Relaxed structures from a DFT study of CH2CCHCCH2 adsorbed on Ni/Si-terminated NiSi(111)

They can include metastable forms and reference structures, such as a clean host or a free molecule. Learned potentials proposed many of the starting structures, and made any amorphous part.

A slab (C5H5Ni42Si48), relaxed in rev-vdW-DF2 with the first 51 atoms held:
100
Lattice="12.2077 0 0 -3.6401 9.4845 0 0 0 25" pbc="T T F"
Si 10.925 0.632 6
Si 5.643 3.794 6
Si 0.36 6.955 6
Ni 10.224 2.833 6.214
Ni 4.942 5.995 6.214
Ni -0.341 9.156 6.214
Si 5.426 0.475 6.349
Si 0.144 3.637 6.349
Si 7.069 6.798 6.349
Si 1.746 1.488 6.425
Si 8.671 4.65 6.425
Si 3.389 7.811 6.425
Ni 3.874 2.291 6.56
Ni -1.409 5.453 6.56
Ni 5.516 8.614 6.56
Si 8.455 1.331 6.774
Si 3.172 4.492 6.774
Si -2.11 7.654 6.774
Ni 6.365 2.25 7.511
Ni 1.083 5.412 7.511
Ni 8.008 8.573 7.511
Ni -0.119 1.743 7.78
Ni 6.806 4.905 7.78
Ni 1.523 8.066 7.78
Si 9.998 2.662 8.517
Si 4.716 5.824 8.517
Si -0.567 8.985 8.517
Ni 2.372 1.702 8.731
Ni 9.297 4.863 8.731
Ni 4.015 8.025 8.731
Si 6.102 0.357 8.942
Si 4.499 2.505 8.866
Si 0.82 3.518 8.942
Si -0.783 5.667 8.866
Si 7.745 6.68 8.942
Si 6.142 8.828 8.866
Ni 8.229 1.16 9.077
Ni 2.947 4.321 9.077
Ni -2.336 7.483 9.077
Si 0.603 0.2 9.291
Si 7.528 3.361 9.291
Si 2.246 6.522 9.291
Ni 10.721 1.119 10.028
Ni 5.438 4.28 10.028
Ni 0.156 7.441 10.028
Ni 4.236 0.612 10.296
Ni -1.046 3.773 10.296
Ni 5.879 6.934 10.296
Si 2.147 1.531 11.033
Si 9.072 4.692 11.033
Si 3.789 7.854 11.033
Ni 6.719 0.555 11.211
Ni 8.367 6.898 11.175
Si 8.863 1.339 11.433
Si 5.186 2.376 11.447
Ni 1.412 3.732 11.365
Si 3.572 4.502 11.439
Si -1.713 7.694 11.379
Si -0.09 5.553 11.483
Si 6.795 8.685 11.532
Ni 0.368 0.009 11.572
Ni 7.324 3.183 11.584
Ni 2.044 6.315 11.586
Si -0.36 2.194 11.767
Si 6.65 5.402 11.771
Si 1.279 8.559 11.798
Ni 9.742 3.152 12.587
Ni 4.52 6.28 12.602
Ni -0.89 9.444 12.641
Ni 3.298 2.594 12.795
Ni -1.974 5.821 12.76
Ni 4.881 8.906 12.907
Si 8.233 6.706 13.547
Si 6.506 0.365 13.588
Ni 5.74 2.555 13.674
Si 2.745 7.123 13.687
Si 1.327 3.208 13.841
Ni 0.685 5.765 13.781
Ni 7.327 8.908 13.774
Si 0.855 0.205 13.923
Si 9.428 1.252 14.041
Ni -0.593 1.959 13.983
Si 7.854 3.212 14.001
Si 4.33 4.349 13.993
Ni 6.501 5.057 13.961
Ni 0.982 8.378 14.01
Si -1.133 4.197 14.165
Si -1.136 7.457 14.193
Si 4.128 1.06 14.296
Si 5.885 7.222 14.37
C 1.76 4.481 15.169
C 3.207 4.56 15.536
C -0.562 5.369 15.528
C 0.825 5.305 15.847
C -1.338 6.583 15.945
H 3.462 5.476 16.101
H 3.483 3.687 16.16
H -2.393 6.401 16.183
H 1.211 6.006 16.601
H -0.843 7.139 16.755

A slab (C5H5Ni42Si48), relaxed in rev-vdW-DF2 with the first 51 atoms held:
100
Lattice="12.2077 0 0 -3.6401 9.4845 0 0 0 25" pbc="T T F"
Si 10.925 0.632 6
Si 5.643 3.794 6
Si 0.36 6.955 6
Ni 10.224 2.833 6.214
Ni 4.942 5.995 6.214
Ni -0.341 9.156 6.214
Si 5.426 0.475 6.349
Si 0.144 3.637 6.349
Si 7.069 6.798 6.349
Si 1.746 1.488 6.425
Si 8.671 4.65 6.425
Si 3.389 7.811 6.425
Ni 3.874 2.291 6.56
Ni -1.409 5.453 6.56
Ni 5.516 8.614 6.56
Si 8.455 1.331 6.774
Si 3.172 4.492 6.774
Si -2.11 7.654 6.774
Ni 6.365 2.25 7.511
Ni 1.083 5.412 7.511
Ni 8.008 8.573 7.511
Ni -0.119 1.743 7.78
Ni 6.806 4.905 7.78
Ni 1.523 8.066 7.78
Si 9.998 2.662 8.517
Si 4.716 5.824 8.517
Si -0.567 8.985 8.517
Ni 2.372 1.702 8.731
Ni 9.297 4.863 8.731
Ni 4.015 8.025 8.731
Si 6.102 0.357 8.942
Si 4.499 2.505 8.866
Si 0.82 3.518 8.942
Si -0.783 5.667 8.866
Si 7.745 6.68 8.942
Si 6.142 8.828 8.866
Ni 8.229 1.16 9.077
Ni 2.947 4.321 9.077
Ni -2.336 7.483 9.077
Si 0.603 0.2 9.291
Si 7.528 3.361 9.291
Si 2.246 6.522 9.291
Ni 10.721 1.119 10.028
Ni 5.438 4.28 10.028
Ni 0.156 7.441 10.028
Ni 4.236 0.612 10.296
Ni -1.046 3.773 10.296
Ni 5.879 6.934 10.296
Si 2.147 1.531 11.033
Si 9.072 4.692 11.033
Si 3.789 7.854 11.033
Ni 1.438 3.702 11.231
Ni 6.728 0.579 11.254
Ni 8.336 6.888 11.324
Si 8.859 1.342 11.426
Si 3.577 4.49 11.434
Si -1.727 7.638 11.407
Si 5.154 2.364 11.522
Si -0.111 5.523 11.491
Si 6.794 8.696 11.479
Ni 7.284 3.169 11.608
Ni 2.032 6.326 11.595
Ni -3.255 9.475 11.566
Si 6.585 5.37 11.746
Si 1.395 8.547 11.716
Si -0.357 2.234 11.776
Ni -0.721 9.418 12.427
Ni 9.734 3.138 12.552
Ni 4.467 6.274 12.615
Ni 3.235 2.55 12.89
Ni -2 5.797 12.865
Ni 4.928 8.943 12.889
Si 1.218 3.461 13.613
Ni 7.462 8.903 13.649
Si 6.499 0.234 13.676
Si 1.053 0.474 13.734
Ni 0.416 5.666 13.74
Ni 5.629 2.416 13.809
Ni 6.411 4.96 13.902
Si 8.269 6.394 13.855
Ni 1.198 8.094 13.851
Ni -0.583 1.974 13.972
Si 7.789 3.118 13.97
Si 4.198 4.333 14.016
Si 2.558 6.265 13.994
Si -1.01 7.564 13.968
Si 9.488 1.227 14.056
Si 5.835 7.266 14.211
Si 4.017 0.77 14.325
Si -1.17 4.134 14.276
C -1.885 8.825 15.178
C 8.064 7.65 15.304
C 2.849 0.218 15.841
C -3.167 8.508 15.822
C 6.684 7.469 15.95
H 2.406 1.107 16.326
H 6.351 8.367 16.498
H 6.606 6.581 16.596
H -0.199 9.154 16.59
H -3.405 9.045 16.754

A slab (C5H5Ni42Si48), relaxed in rev-vdW-DF2 with the first 51 atoms held:
100
Lattice="12.2077 0 0 -3.6401 9.4845 0 0 0 25" pbc="T T F"
Si 10.925 0.632 6
Si 5.643 3.794 6
Si 0.36 6.955 6
Ni 10.224 2.833 6.214
Ni 4.942 5.995 6.214
Ni -0.341 9.156 6.214
Si 5.426 0.475 6.349
Si 0.144 3.637 6.349
Si 7.069 6.798 6.349
Si 1.746 1.488 6.425
Si 8.671 4.65 6.425
Si 3.389 7.811 6.425
Ni 3.874 2.291 6.56
Ni -1.409 5.453 6.56
Ni 5.516 8.614 6.56
Si 8.455 1.331 6.774
Si 3.172 4.492 6.774
Si -2.11 7.654 6.774
Ni 6.365 2.25 7.511
Ni 1.083 5.412 7.511
Ni 8.008 8.573 7.511
Ni -0.119 1.743 7.78
Ni 6.806 4.905 7.78
Ni 1.523 8.066 7.78
Si 9.998 2.662 8.517
Si 4.716 5.824 8.517
Si -0.567 8.985 8.517
Ni 2.372 1.702 8.731
Ni 9.297 4.863 8.731
Ni 4.015 8.025 8.731
Si 6.102 0.357 8.942
Si 4.499 2.505 8.866
Si 0.82 3.518 8.942
Si -0.783 5.667 8.866
Si 7.745 6.68 8.942
Si 6.142 8.828 8.866
Ni 8.229 1.16 9.077
Ni 2.947 4.321 9.077
Ni -2.336 7.483 9.077
Si 0.603 0.2 9.291
Si 7.528 3.361 9.291
Si 2.246 6.522 9.291
Ni 10.721 1.119 10.028
Ni 5.438 4.28 10.028
Ni 0.156 7.441 10.028
Ni 4.236 0.612 10.296
Ni -1.046 3.773 10.296
Ni 5.879 6.934 10.296
Si 2.147 1.531 11.033
Si 9.072 4.692 11.033
Si 3.789 7.854 11.033
Ni 8.379 6.904 11.247
Ni 6.698 0.56 11.33
Ni 1.408 3.729 11.34
Si 8.859 1.311 11.429
Si 5.189 2.385 11.375
Si 3.541 4.513 11.387
Si -0.128 5.547 11.448
Si -1.689 7.694 11.435
Si 6.818 8.688 11.496
Ni 7.343 3.173 11.59
Ni 2.025 6.333 11.575
Ni -3.264 9.481 11.58
Si 6.669 5.396 11.719
Si -0.308 2.201 11.793
Si 1.279 8.545 11.799
Ni 9.824 3.105 12.516
Ni 4.495 6.231 12.527
Ni 2.817 0.003 12.612
Ni 3.331 2.616 12.73
Ni -1.991 5.779 12.835
Ni 4.924 8.857 12.859
Ni 5.849 2.339 13.544
Si 6.503 0.11 13.698
Ni 0.438 5.689 13.656
Si 8.208 6.625 13.66
Si 4.566 4.206 13.816
Ni 7.318 8.785 13.771
Si 0.879 0.056 13.931
Si 1.279 3.482 13.878
Ni 6.654 4.915 13.866
Si 2.496 6.587 13.928
Si 9.54 1.171 14.013
Ni -0.487 1.876 13.995
Si 7.947 3.031 13.951
Ni 1.002 8.257 14.004
Si -1.138 7.553 14.055
Si -1.105 4.09 14.239
Si 4.103 1.043 14.309
Si 5.742 7.115 14.297
C 2.766 3.339 15.069
C 3.51 5.881 15.333
C 3.555 4.479 15.598
C 3.129 2.007 15.707
H 2.222 1.427 15.944
C 4.59 6.754 15.88
H 4.209 7.74 16.188
H 4.223 4.196 16.424
H 3.711 2.136 16.633
H 5.153 6.295 16.707

A slab (C5H5Ni42Si48), relaxed in rev-vdW-DF2 with the first 51 atoms held:
100
Lattice="12.2077 0 0 -3.6401 9.4845 0 0 0 25" pbc="T T F"
Si 10.925 0.632 6
Si 5.643 3.794 6
Si 0.36 6.955 6
Ni 10.224 2.833 6.214
Ni 4.942 5.995 6.214
Ni -0.341 9.156 6.214
Si 5.426 0.475 6.349
Si 0.144 3.637 6.349
Si 7.069 6.798 6.349
Si 1.746 1.488 6.425
Si 8.671 4.65 6.425
Si 3.389 7.811 6.425
Ni 3.874 2.291 6.56
Ni -1.409 5.453 6.56
Ni 5.516 8.614 6.56
Si 8.455 1.331 6.774
Si 3.172 4.492 6.774
Si -2.11 7.654 6.774
Ni 6.365 2.25 7.511
Ni 1.083 5.412 7.511
Ni 8.008 8.573 7.511
Ni -0.119 1.743 7.78
Ni 6.806 4.905 7.78
Ni 1.523 8.066 7.78
Si 9.998 2.662 8.517
Si 4.716 5.824 8.517
Si -0.567 8.985 8.517
Ni 2.372 1.702 8.731
Ni 9.297 4.863 8.731
Ni 4.015 8.025 8.731
Si 6.102 0.357 8.942
Si 4.499 2.505 8.866
Si 0.82 3.518 8.942
Si -0.783 5.667 8.866
Si 7.745 6.68 8.942
Si 6.142 8.828 8.866
Ni 8.229 1.16 9.077
Ni 2.947 4.321 9.077
Ni -2.336 7.483 9.077
Si 0.603 0.2 9.291
Si 7.528 3.361 9.291
Si 2.246 6.522 9.291
Ni 10.721 1.119 10.028
Ni 5.438 4.28 10.028
Ni 0.156 7.441 10.028
Ni 4.236 0.612 10.296
Ni -1.046 3.773 10.296
Ni 5.879 6.934 10.296
Si 2.147 1.531 11.033
Si 9.072 4.692 11.033
Si 3.789 7.854 11.033
Ni 6.704 0.549 11.313
Ni 8.377 6.898 11.252
Si 8.862 1.302 11.437
Si 5.207 2.375 11.383
Ni 1.395 3.726 11.371
Si 3.542 4.495 11.389
Si -0.119 5.549 11.444
Si -1.691 7.664 11.445
Si 6.812 8.684 11.496
Ni 7.34 3.155 11.599
Ni 2.034 6.322 11.579
Ni -3.264 9.464 11.578
Si 6.663 5.388 11.704
Si -0.318 2.186 11.789
Si 1.292 8.535 11.807
Ni 4.538 6.264 12.429
Ni 9.803 3.088 12.535
Ni -0.812 9.455 12.61
Ni 3.351 2.591 12.713
Ni -1.967 5.738 12.854
Ni 4.921 8.863 12.861
Ni 5.751 2.373 13.621
Ni 0.506 5.568 13.64
Si 6.488 0.153 13.707
Si 8.23 6.6 13.683
Si 4.527 4.324 13.801
Ni 6.723 4.837 13.821
Ni 7.311 8.726 13.778
Si 2.582 6.364 13.945
Si -2.753 9.453 13.927
Si 9.544 1.124 14.032
Ni -0.486 1.779 13.977
Si 7.89 2.886 13.984
Si 1.379 3.291 13.995
Ni 1.092 8.159 14.003
Si -1.066 7.488 14.052
Si -1.005 3.993 14.177
Si 5.735 7.052 14.248
Si 4.028 1.002 14.351
C 3.676 5.412 15.23
C 2.604 3.093 15.465
C 4.717 6.4 15.8
C 3.017 1.712 15.905
C 3.353 4.17 15.937
H 2.173 1.029 16.095
H 4.237 7.253 16.31
H 5.388 5.902 16.52
H 3.658 1.742 16.801
H 3.994 3.974 16.811

A slab (C5H5Ni42Si48), relaxed in rev-vdW-DF2 with the first 51 atoms held:
100
Lattice="12.2077 0 0 -3.6401 9.4845 0 0 0 25" pbc="T T F"
Si 10.925 0.632 6
Si 5.643 3.794 6
Si 0.36 6.955 6
Ni 10.224 2.833 6.214
Ni 4.942 5.995 6.214
Ni -0.341 9.156 6.214
Si 5.426 0.475 6.349
Si 0.144 3.637 6.349
Si 7.069 6.798 6.349
Si 1.746 1.488 6.425
Si 8.671 4.65 6.425
Si 3.389 7.811 6.425
Ni 3.874 2.291 6.56
Ni -1.409 5.453 6.56
Ni 5.516 8.614 6.56
Si 8.455 1.331 6.774
Si 3.172 4.492 6.774
Si -2.11 7.654 6.774
Ni 6.365 2.25 7.511
Ni 1.083 5.412 7.511
Ni 8.008 8.573 7.511
Ni -0.119 1.743 7.78
Ni 6.806 4.905 7.78
Ni 1.523 8.066 7.78
Si 9.998 2.662 8.517
Si 4.716 5.824 8.517
Si -0.567 8.985 8.517
Ni 2.372 1.702 8.731
Ni 9.297 4.863 8.731
Ni 4.015 8.025 8.731
Si 6.102 0.357 8.942
Si 4.499 2.505 8.866
Si 0.82 3.518 8.942
Si -0.783 5.667 8.866
Si 7.745 6.68 8.942
Si 6.142 8.828 8.866
Ni 8.229 1.16 9.077
Ni 2.947 4.321 9.077
Ni -2.336 7.483 9.077
Si 0.603 0.2 9.291
Si 7.528 3.361 9.291
Si 2.246 6.522 9.291
Ni 10.721 1.119 10.028
Ni 5.438 4.28 10.028
Ni 0.156 7.441 10.028
Ni 4.236 0.612 10.296
Ni -1.046 3.773 10.296
Ni 5.879 6.934 10.296
Si 2.147 1.531 11.033
Si 9.072 4.692 11.033
Si 3.789 7.854 11.033
Ni 6.711 0.546 11.222
Ni 8.377 6.886 11.205
Ni 1.423 3.729 11.323
Si 8.852 1.324 11.424
Si 3.577 4.505 11.433
Si -1.699 7.672 11.4
Si 5.185 2.373 11.453
Si -0.095 5.54 11.527
Si 6.797 8.683 11.512
Ni 0.368 0.011 11.582
Ni 7.32 3.173 11.58
Ni 2.034 6.307 11.568
Si -0.341 2.201 11.734
Si 6.633 5.396 11.783
Si 1.281 8.546 11.809
Ni -0.822 9.465 12.545
Ni 9.735 3.123 12.579
Ni 4.489 6.283 12.612
Ni 3.294 2.608 12.791
Ni -1.969 5.796 12.847
Ni 4.882 8.911 12.889
Si 6.518 0.374 13.611
Si 8.204 6.627 13.603
Ni 5.724 2.565 13.688
Si 2.663 7.04 13.681
Ni 7.337 8.852 13.738
Si 1.313 3.189 13.797
Ni 0.627 5.75 13.814
Si 0.902 0.05 13.948
Ni -0.546 1.837 13.906
Si 9.445 1.222 14.037
Si 7.85 3.222 13.978
Si 4.274 4.357 14.029
Ni 6.451 5.041 13.973
Si -1.102 7.58 14.021
Si -1.135 4.087 14.143
Ni 1.008 8.407 14.057
Si 4.103 1.079 14.287
Si 5.867 7.22 14.325
C 1.638 4.468 15.157
C 3.093 4.634 15.523
C -0.784 4.617 15.912
C 0.616 5.053 15.925
H 3.305 5.592 16.035
H 3.364 3.823 16.23
H 0.911 5.736 16.738
H 9.515 4.527 16.862
C -1.649 4.84 16.921
H -1.335 5.351 17.838
